Relaxed structures from a DFT study of S substituting for Si at the coincidence interface of tetragonal MoSi2(110) with Ti-terminated TiN(111)

They can include metastable forms and reference structures, such as a clean host or a free molecule. Learned potentials proposed many of the starting structures, and made any amorphous part.

A slab (Mo24N27SSi47Ti36, net moment 4.9 μB), relaxed in r2SCAN with the first 30 atoms held:
135
Lattice="9.0347 0 0 4.4959 7.8367 0 0 0 33.79" pbc="T T F"
N 1.582 0.814 12.535
N 4.575 0.823 12.461
N 7.62 0.825 12.458
N 3.077 3.426 12.525
N 6.094 3.425 12.522
N 9.102 3.429 12.535
N 4.577 6.044 12.522
N 7.598 6.045 12.522
N 10.599 6.021 12.461
Ti 10.594 7.78 13.434
Ti 4.599 2.537 13.63
Ti 3.063 5.188 13.63
Ti 7.581 2.528 13.669
Ti 6.103 5.179 13.734
Ti 9.111 5.2 13.676
Ti 4.539 7.78 13.669
Ti 7.618 7.778 13.676
Ti 1.567 2.552 13.761
Si 3.794 1.313 15.881
Si 8.425 1.291 15.889
Si 6.064 2.585 15.906
Si 10.635 5.1 15.881
Si 3.833 6.436 15.906
Si 8.305 6.454 15.917
Mo 3.84 3.868 16.049
Mo 8.342 3.867 16.03
Mo 6.08 7.774 16.03
Mo 10.596 7.781 15.954
Si 1.594 2.567 16.229
Si 6.069 5.159 16.208
S 10.607 6.038 4.777
Ti 1.579 2.527 6.508
Ti 4.593 2.563 6.509
Ti 7.601 2.563 6.508
Ti 3.063 5.182 6.488
Ti 6.089 5.171 6.509
Ti 9.117 5.181 6.488
Ti 4.607 7.798 6.51
Ti 7.558 7.799 6.51
Ti 10.6 7.761 6.488
N 3.088 1.691 7.62
N 6.098 1.711 7.608
N 9.109 1.691 7.621
N 4.604 4.289 7.614
N 7.579 4.289 7.614
N 10.608 4.292 7.598
N 6.084 6.908 7.623
N 9.089 6.913 7.596
N 12.113 6.914 7.595
Ti 1.584 0.816 8.838
Ti 4.596 0.818 8.802
Ti 7.604 0.818 8.803
Ti 3.083 3.432 8.821
Ti 6.093 3.43 8.819
Ti 9.102 3.433 8.826
Ti 4.578 6.037 8.819
Ti 7.592 6.036 8.82
Ti 10.603 6.037 8.8
N 10.598 7.782 10.043
N 1.576 2.561 10.076
N 4.58 2.564 10.067
N 7.611 2.565 10.068
N 3.078 5.159 10.065
N 6.091 5.172 10.087
N 9.097 5.159 10.065
N 4.583 7.785 10.069
N 7.579 7.784 10.067
Ti 3.087 1.688 11.316
Ti 6.101 1.704 11.271
Ti 9.103 1.684 11.322
Ti 4.595 4.305 11.335
Ti 10.609 4.3 11.315
Ti 6.08 6.904 11.349
Ti 9.075 6.9 11.269
Ti 12.122 6.906 11.268
Ti 7.588 4.3 11.351
Si 2.711 0.594 18.237
Si 7.219 0.592 18.185
Mo 4.967 1.898 18.221
Si 7.223 3.209 18.237
Si 9.472 4.518 18.237
Mo 11.727 5.826 18.22
Si 4.952 7.13 18.236
Si 9.479 7.134 18.188
Mo 9.467 1.894 18.266
Si 2.725 3.222 18.307
Si 4.938 4.504 18.298
Mo 7.229 5.831 18.262
Si 3.854 1.251 20.507
Si 8.355 1.25 20.521
Si 1.558 2.546 20.53
Si 6.084 2.543 20.505
Mo 3.83 3.862 20.514
Mo 8.348 3.862 20.505
Si 6.099 5.177 20.525
Si 10.612 5.182 20.507
Si 3.807 6.473 20.505
Si 8.341 6.475 20.52
Mo 6.078 7.782 20.505
Mo 10.596 7.781 20.49
Si 2.703 0.593 22.772
Si 7.215 0.59 22.769
Mo 4.961 1.911 22.757
Mo 9.475 1.899 22.772
Si 2.708 3.212 22.788
Si 7.223 3.209 22.783
Si 4.949 4.51 22.783
Si 9.469 4.512 22.772
Mo 7.211 5.82 22.751
Mo 11.736 5.814 22.757
Si 4.952 7.13 22.783
Si 9.485 7.138 22.788
Mo 3.828 3.861 25.015
Mo 8.348 3.87 24.999
Si 6.089 5.171 25.034
Si 8.336 6.472 25.027
Mo 6.085 7.777 24.999
Mo 10.57 7.766 24.967
Si 8.348 1.246 25.1
Si 3.856 1.262 25.061
Si 1.548 2.54 25.066
Si 6.099 2.519 25.088
Si 10.623 5.179 25.061
Si 3.793 6.498 25.088
Mo 4.967 1.928 27.232
Mo 9.47 1.896 27.223
Mo 7.232 5.832 27.157
Mo 11.753 5.811 27.232
Si 9.49 7.14 27.23
Si 2.698 0.563 27.263
Si 2.714 3.216 27.252
Si 7.234 3.267 27.298
Si 4.984 4.53 27.266
Si 9.44 4.522 27.263
Si 5.008 7.111 27.298

A slab (Mo24N27SSi47Ti36, net moment 5.3 μB), relaxed in r2SCAN with the first 30 atoms held:
135
Lattice="9.0347 0 0 4.4959 7.8367 0 0 0 33.79" pbc="T T F"
N 1.582 0.814 12.535
N 4.575 0.823 12.461
N 7.62 0.825 12.458
N 3.077 3.426 12.525
N 6.094 3.425 12.522
N 9.102 3.429 12.535
N 4.577 6.044 12.522
N 7.598 6.045 12.522
N 10.599 6.021 12.461
Ti 10.594 7.78 13.434
Ti 4.599 2.537 13.63
Ti 3.063 5.188 13.63
Ti 7.581 2.528 13.669
Ti 6.103 5.179 13.734
Ti 9.111 5.2 13.676
Ti 4.539 7.78 13.669
Ti 7.618 7.778 13.676
Ti 1.567 2.552 13.761
Si 3.794 1.313 15.881
Si 8.425 1.291 15.889
Si 6.064 2.585 15.906
Si 10.635 5.1 15.881
Si 3.833 6.436 15.906
Si 8.305 6.454 15.917
Mo 3.84 3.868 16.049
Mo 8.342 3.867 16.03
Mo 6.08 7.774 16.03
Mo 10.596 7.781 15.954
Si 1.594 2.567 16.229
Si 6.069 5.159 16.208
Ti 1.58 2.559 6.502
Ti 4.591 2.563 6.504
Ti 7.603 2.561 6.503
Ti 3.082 5.169 6.504
Ti 6.091 5.172 6.505
Ti 9.097 5.17 6.503
Ti 4.578 7.782 6.503
Ti 7.586 7.78 6.503
Ti 10.601 7.784 6.504
N 3.084 1.688 7.61
N 6.098 1.69 7.606
N 9.114 1.69 7.611
N 4.586 4.3 7.612
N 7.597 4.299 7.613
N 10.607 4.297 7.61
N 6.084 6.913 7.613
N 9.094 6.911 7.607
N 12.109 6.911 7.606
Ti 1.583 0.816 8.828
Ti 4.592 0.818 8.804
Ti 7.609 0.818 8.804
Ti 3.081 3.429 8.822
Ti 6.093 3.43 8.821
Ti 9.104 3.43 8.828
Ti 4.581 6.041 8.821
Ti 7.59 6.04 8.821
Ti 10.603 6.038 8.804
N 10.598 7.782 10.044
N 1.576 2.557 10.074
N 4.58 2.564 10.066
N 7.611 2.566 10.067
N 3.077 5.159 10.066
N 6.091 5.172 10.086
N 9.097 5.159 10.066
N 4.586 7.787 10.067
N 7.576 7.786 10.066
Ti 3.087 1.688 11.317
Ti 6.101 1.704 11.27
Ti 9.103 1.684 11.323
Ti 4.595 4.305 11.336
Ti 10.609 4.3 11.317
Ti 9.075 6.9 11.271
Ti 12.123 6.906 11.27
Ti 7.588 4.3 11.351
Ti 6.08 6.904 11.351
Si 2.71 0.594 18.238
Si 7.219 0.592 18.186
Mo 4.967 1.898 18.22
Si 7.222 3.209 18.237
Si 9.472 4.518 18.238
Mo 11.727 5.826 18.22
Si 4.951 7.13 18.237
Si 9.48 7.135 18.189
Mo 9.466 1.894 18.266
Si 2.725 3.222 18.308
Si 4.937 4.503 18.297
Mo 7.229 5.831 18.261
Si 3.855 1.252 20.51
Si 8.355 1.25 20.524
Si 1.557 2.546 20.53
Si 6.084 2.542 20.507
Mo 3.829 3.862 20.512
Mo 8.348 3.862 20.505
Si 6.098 5.176 20.52
Si 10.613 5.183 20.51
Si 3.807 6.474 20.507
Si 8.342 6.475 20.518
Mo 6.078 7.781 20.505
Mo 10.597 7.782 20.491
Mo 7.21 5.82 22.746
Si 2.703 0.596 22.774
Si 7.218 0.592 22.776
Mo 4.962 1.91 22.761
Mo 9.475 1.899 22.774
Si 2.709 3.213 22.785
Si 7.222 3.208 22.784
Si 4.95 4.511 22.777
Si 9.471 4.51 22.774
Mo 11.735 5.816 22.761
Si 4.951 7.13 22.784
Si 9.489 7.14 22.785
Mo 3.834 3.865 25.001
Mo 8.351 3.87 24.997
Si 6.082 5.167 25.027
Si 8.313 6.459 24.982
Mo 6.086 7.78 24.997
Mo 10.555 7.757 24.977
Si 8.351 1.248 25.119
Si 3.855 1.267 25.074
Si 6.101 2.515 25.101
Si 1.568 2.552 25.063
Si 10.626 5.175 25.074
Si 3.792 6.503 25.101
Mo 9.526 1.928 27.217
Si 4.955 4.514 27.233
Mo 7.196 5.812 27.151
Si 9.383 7.079 27.183
Si 2.673 0.563 27.272
Mo 5.015 1.887 27.272
Si 2.756 3.24 27.262
Si 7.274 3.225 27.31
Si 9.428 4.501 27.272
Mo 11.741 5.873 27.272
Si 4.991 7.167 27.31
S 10.66 7.818 28.708
